Relaxed structures from a DFT study of P on O's site in Al2O3 (R-3c)

They can include metastable forms and reference structures, such as a clean host or a free molecule. Learned potentials proposed many of the starting structures, and made any amorphous part.

A periodic cell (Al76O113P, charge -1), relaxed in HSE06:
190
Lattice="4.7596 10.9917 -4.3321 7.1393 -9.6178 -4.3321 -11.8989 -1.374 -4.3321" pbc="T T T"
Al -0.004 -0.013 -11.093
Al 0.011 -2.763 -10.61
Al -2.374 1.378 -10.596
Al 2.371 1.371 -10.591
O -3.117 -5.385 -9.756
O -0.914 -4.137 -9.766
O -3.082 -2.872 -9.777
O 1.655 -2.866 -9.754
O -0.707 -1.282 -9.801
O -3.3 0.004 -9.766
O 1.47 -0.014 -9.76
O -0.708 1.269 -9.786
O -3.104 2.871 -9.765
O -0.921 4.123 -9.755
O -3.113 5.385 -9.752
O 4.029 -1.263 -9.744
O 6.191 0.018 -9.718
O 4.008 1.261 -9.731
O 1.648 2.853 -9.749
Al -2.356 -1.362 -8.95
Al -4.765 -5.495 -8.904
Al 0.009 -5.488 -8.912
Al 2.392 -1.388 -8.906
Al 7.138 -1.363 -8.906
Al -4.762 2.749 -8.908
Al 0.002 2.745 -8.918
Al 4.745 2.744 -8.885
Al -2.392 6.868 -8.906
Al -2.384 -4.149 -8.452
Al 0.048 -0.007 -8.464
Al -4.764 -8.244 -8.424
Al 2.397 -4.128 -8.431
Al -4.727 -0.009 -8.392
Al 4.763 0.005 -8.409
Al 9.523 -0.001 -8.439
Al -2.385 4.13 -8.433
Al 2.378 4.109 -8.42
Al -4.764 8.236 -8.432
O -3.834 -1.484 -7.691
O -1.573 -0.14 -7.719
O -4.03 1.548 -7.659
O -3.839 -9.626 -7.59
O -6.411 -8.353 -7.582
O -1.685 -8.351 -7.574
O -4.038 -6.765 -7.58
O 0.701 -6.742 -7.56
O -6.224 -5.5 -7.587
O -1.468 -5.499 -7.577
O -4.038 -4.257 -7.598
O 0.749 -4.25 -7.591
O 5.499 -4.22 -7.582
O -1.576 -2.707 -7.624
O -6.425 -2.646 -7.589
O 3.125 -2.637 -7.586
O 7.87 -2.633 -7.585
O 0.96 -1.386 -7.602
O 5.686 -1.372 -7.579
O 10.447 -1.382 -7.598
O -6.397 -0.118 -7.562
O 3.12 -0.113 -7.575
O 7.87 -0.109 -7.582
O 0.759 1.491 -7.613
O 5.481 1.488 -7.567
O 10.247 1.486 -7.59
O 3.304 2.748 -7.574
O 8.061 2.749 -7.574
O -6.227 2.754 -7.576
O -1.43 2.77 -7.616
O -4.03 4.029 -7.595
O 0.738 4.016 -7.577
O 5.479 4.017 -7.565
O -6.409 5.605 -7.588
O -1.654 5.605 -7.577
O 3.106 5.603 -7.58
O -3.845 6.866 -7.585
O 0.92 6.855 -7.573
O -6.405 8.125 -7.599
O -1.673 8.12 -7.566
O -4.042 9.724 -7.58
O 3.303 -5.471 -7.547
Al 9.524 -2.744 -6.754
Al -2.288 1.371 -6.841
Al -7.141 -6.87 -6.74
Al -2.398 -6.868 -6.73
Al 2.355 -6.833 -6.699
Al -4.777 -2.764 -6.746
Al 0.091 -2.776 -6.75
Al 4.769 -2.744 -6.738
Al -7.144 1.383 -6.734
Al 2.384 1.369 -6.736
Al 7.137 1.377 -6.725
Al -4.756 5.485 -6.741
Al -0.003 5.498 -6.733
Al 4.756 5.5 -6.733
Al -2.406 9.606 -6.712
Al -4.765 -5.501 -6.259
Al -0.017 -5.508 -6.254
Al -2.262 -1.646 -6.33
Al -7.184 -1.393 -6.267
Al 2.398 -1.368 -6.255
Al 7.149 -1.37 -6.257
Al -9.532 2.752 -6.262
Al 0.04 2.772 -6.259
Al -2.379 6.874 -6.263
Al 2.374 6.882 -6.254
Al 7.136 6.867 -6.257
Al 2.378 -9.592 -6.214
Al 4.761 -5.491 -6.245
Al -4.72 2.722 -6.239
Al 4.763 2.749 -6.245
O -3.327 -2.896 -5.456
O -0.624 -1.551 -5.452
O 4.033 -9.726 -5.398
O 1.625 -8.124 -5.362
O 6.416 -8.121 -5.401
O -0.932 -6.878 -5.407
O 3.836 -6.846 -5.378
O -3.114 -5.639 -5.41
O 1.638 -5.607 -5.402
O 6.415 -5.6 -5.41
O -5.513 -4.045 -5.415
O -0.721 -4.031 -5.412
O 4.043 -4.006 -5.407
O -8.094 -2.765 -5.42
O 1.506 -2.776 -5.431
O 6.222 -2.744 -5.418
O -5.608 -1.578 -5.376
O -10.256 -1.493 -5.417
O 4.04 -1.484 -5.416
P -3.172 0 -5.415
O -7.898 0.11 -5.416
O 1.66 0.112 -5.417
O 6.409 0.113 -5.425
O -10.445 1.377 -5.413
O -5.791 1.43 -5.382
O -0.815 1.431 -5.441
O 3.845 1.373 -5.405
O 1.684 2.649 -5.422
O 6.405 2.634 -5.42
O -7.914 2.66 -5.401
O -3.105 2.754 -5.39
O -5.482 4.232 -5.417
O 4.033 4.238 -5.411
O -0.71 4.256 -5.414
O -3.299 5.524 -5.408
O 1.466 5.503 -5.411
O 6.214 5.498 -5.416
O -0.727 6.769 -5.416
O 4.029 6.757 -5.424
O 6.4 8.346 -5.424
O 1.653 8.355 -5.406
O 3.836 9.609 -5.412
Al 4.759 -8.237 -4.568
Al -2.38 -4.165 -4.562
Al 2.391 -4.132 -4.567
Al -9.538 -0.01 -4.576
Al -0.033 0.019 -4.594
Al 4.774 0.002 -4.573
Al 2.389 4.127 -4.571
Al -2.366 4.163 -4.571
Al 4.754 8.242 -4.584
Al -5.055 -0.033 -4.502
Al 2.37 -6.877 -4.07
Al -4.77 -2.769 -4.085
Al 0.008 -2.75 -4.1
Al 4.757 -2.75 -4.095
Al -7.215 1.432 -4.084
Al 2.378 1.373 -4.093
Al 0.011 5.505 -4.093
Al 4.764 5.492 -4.088
Al -2.425 1.45 -3.99
O 0.92 -4.122 -3.25
O -1.665 -2.852 -3.268
O 3.108 -2.865 -3.251
O 0.736 -1.27 -3.26
O 3.3 -0.005 -3.25
O 3.107 5.386 -3.256
O 3.101 -5.382 -3.244
O -6.317 0.029 -3.208
O -1.403 0.032 -3.173
O 0.75 1.272 -3.239
O -1.64 2.894 -3.216
O 3.111 2.863 -3.247
O 0.926 4.125 -3.249
O -4.13 -1.314 -3.14
O -4.092 1.314 -3.112
Al -2.405 -1.351 -2.44
Al 2.364 -1.385 -2.415
Al 0.012 2.746 -2.4
Al -0.003 -0.003 -1.924
